Relaxed structures: Fm-3m LiCl(100) on Pa-3 MgTe2(100)

4 cells of LiCl(100) on 1 of MgTe2(100), with [01-1] along [010]; the film is strained by −2.0% and −2.0% in the plane and +1.6% along its normal. The learned potential PET-MAD placed the film on the substrate, for up to three pairs of terminations. DFT then relaxed up to 6 Å on each side of the interface, with the rest of the substrate held and the rest of the film rigid, and the same atoms of each slab alone.

The interface (32 Cl, 32 Li, 14 Mg and 28 Te atoms), relaxed in r2SCAN+rVV10:
106
Lattice="7.0431 0 0 0 7.0431 0 0 0 57.6" pbc="T T F"
Te 6.22 2.591 6.839
Te 4.353 6.107 6.842
Mg 3.66 3.488 7.915
Mg 6.907 7.017 7.919
Te 2.725 0.717 8.37
Te 0.804 4.244 8.368
Te 6.217 0.832 10.507
Te 4.345 4.352 10.503
Mg 3.476 0.029 11.19
Mg 0.043 3.551 11.188
Te 2.724 2.724 12.028
Te 0.797 6.246 12.028
Te 6.246 2.724 13.955
Te 4.319 6.246 13.955
Mg 0 0 14.752
Mg 3.522 3.522 14.752
Te 2.724 0.797 15.55
Te 0.797 4.319 15.55
Te 6.246 0.797 17.476
Te 4.319 4.319 17.476
Mg 3.522 0 18.274
Mg 0 3.522 18.274
Te 2.724 2.724 19.071
Te 0.797 6.246 19.071
Te 6.246 2.724 20.998
Te 4.319 6.246 20.998
Mg 0 0 21.795
Mg 3.522 3.522 21.795
Te 2.724 0.797 22.593
Te 0.797 4.319 22.593
Te 6.246 0.797 24.519
Te 4.319 4.319 24.519
Mg 7.002 3.5 25.347
Mg 3.562 7.021 25.347
Te 2.692 2.701 26.048
Te 0.828 6.223 26.05
Te 6.235 2.779 28.147
Te 4.322 6.298 28.15
Mg 0.148 0.035 28.649
Mg 3.366 3.556 28.65
Te 2.748 0.918 29.709
Te 0.762 4.44 29.711
Cl 5.248 2.328 32.622
Cl 5.242 5.847 32.616
Li 3.487 0.555 32.7
Li 7.004 4.077 32.7
Cl 1.715 2.315 32.771
Cl 1.731 5.84 32.775
Li 6.991 0.559 32.919
Li 3.495 4.082 32.917
Li 5.242 2.316 35.231
Li 5.242 5.837 35.232
Cl 3.495 0.554 35.293
Cl 6.991 0.553 35.326
Li 1.72 2.313 35.263
Cl 3.493 4.075 35.326
Cl 6.99 4.076 35.293
Li 1.72 5.835 35.269
Li 3.481 0.554 37.874
Li 7.003 0.554 37.874
Cl 1.72 2.315 37.874
Cl 5.242 2.315 37.874
Li 3.481 4.076 37.874
Li 7.003 4.076 37.874
Cl 1.72 5.837 37.874
Cl 5.242 5.837 37.874
Cl 3.481 0.554 40.456
Cl 7.003 0.554 40.456
Li 1.72 2.315 40.456
Li 5.242 2.315 40.456
Cl 3.481 4.076 40.456
Cl 7.003 4.076 40.456
Li 1.72 5.837 40.456
Li 5.242 5.837 40.456
Li 3.481 0.554 43.038
Li 7.003 0.554 43.038
Cl 1.72 2.315 43.038
Cl 5.242 2.315 43.038
Li 3.481 4.076 43.038
Li 7.003 4.076 43.038
Cl 1.72 5.837 43.038
Cl 5.242 5.837 43.038
Cl 3.481 0.554 45.621
Cl 7.003 0.554 45.621
Li 1.72 2.315 45.621
Li 5.242 2.315 45.621
Cl 3.481 4.076 45.621
Cl 7.003 4.076 45.621
Li 1.72 5.837 45.621
Li 5.242 5.837 45.621
Li 3.487 0.558 48.24
Li 7.009 0.558 48.24
Cl 1.721 2.313 48.173
Cl 5.242 2.313 48.173
Li 3.487 4.08 48.24
Li 7.009 4.08 48.24
Cl 1.721 5.834 48.173
Cl 5.242 5.834 48.173
Li 1.723 2.317 50.623
Li 5.244 2.317 50.623
Li 1.723 5.838 50.623
Li 5.244 5.838 50.623
Cl 3.484 0.551 50.807
Cl 7.005 0.551 50.807
Cl 3.484 4.073 50.807
Cl 7.005 4.073 50.807

The strained slab of Fm-3m LiCl(100) alone (32 Cl and 32 Li atoms), relaxed in r2SCAN+rVV10:
64
Lattice="7.0431 0 0 0 7.0431 0 0 0 32" pbc="T T F"
Cl 1.715 2.304 6.938
Cl 5.237 2.31 6.942
Cl 1.718 5.826 6.939
Cl 5.238 5.832 6.935
Li 3.478 0.548 7.128
Li 7.002 0.552 7.134
Li 3.478 4.072 7.135
Li 6.997 4.075 7.129
Li 1.719 2.315 9.494
Li 5.232 2.31 9.485
Li 1.711 5.837 9.491
Li 5.239 5.836 9.502
Cl 3.476 0.543 9.575
Cl 7 0.552 9.577
Cl 3.48 4.07 9.574
Cl 6.998 4.07 9.575
Li 3.476 0.549 12.132
Li 6.997 0.549 12.132
Cl 1.715 2.31 12.132
Cl 5.237 2.31 12.132
Li 3.476 4.071 12.132
Li 6.997 4.071 12.132
Cl 1.715 5.832 12.132
Cl 5.237 5.832 12.132
Cl 3.476 0.549 14.714
Cl 6.997 0.549 14.714
Li 1.715 2.31 14.714
Li 5.237 2.31 14.714
Cl 3.476 4.071 14.714
Cl 6.997 4.071 14.714
Li 1.715 5.832 14.714
Li 5.237 5.832 14.714
Li 3.476 0.549 17.297
Li 6.997 0.549 17.297
Cl 1.715 2.31 17.297
Cl 5.237 2.31 17.297
Li 3.476 4.071 17.297
Li 6.997 4.071 17.297
Cl 1.715 5.832 17.297
Cl 5.237 5.832 17.297
Cl 3.476 0.549 19.879
Cl 6.997 0.549 19.879
Li 1.715 2.31 19.879
Li 5.237 2.31 19.879
Cl 3.476 4.071 19.879
Cl 6.997 4.071 19.879
Li 1.715 5.832 19.879
Li 5.237 5.832 19.879
Cl 1.715 2.308 22.431
Cl 5.237 2.308 22.431
Cl 1.715 5.83 22.431
Cl 5.237 5.83 22.431
Li 3.482 0.553 22.498
Li 7.003 0.553 22.498
Li 3.482 4.075 22.498
Li 7.003 4.075 22.498
Li 1.717 2.312 24.881
Li 5.239 2.312 24.881
Li 1.717 5.833 24.881
Li 5.239 5.833 24.881
Cl 3.478 0.546 25.065
Cl 7 0.546 25.065
Cl 3.478 4.068 25.065
Cl 7 4.068 25.065
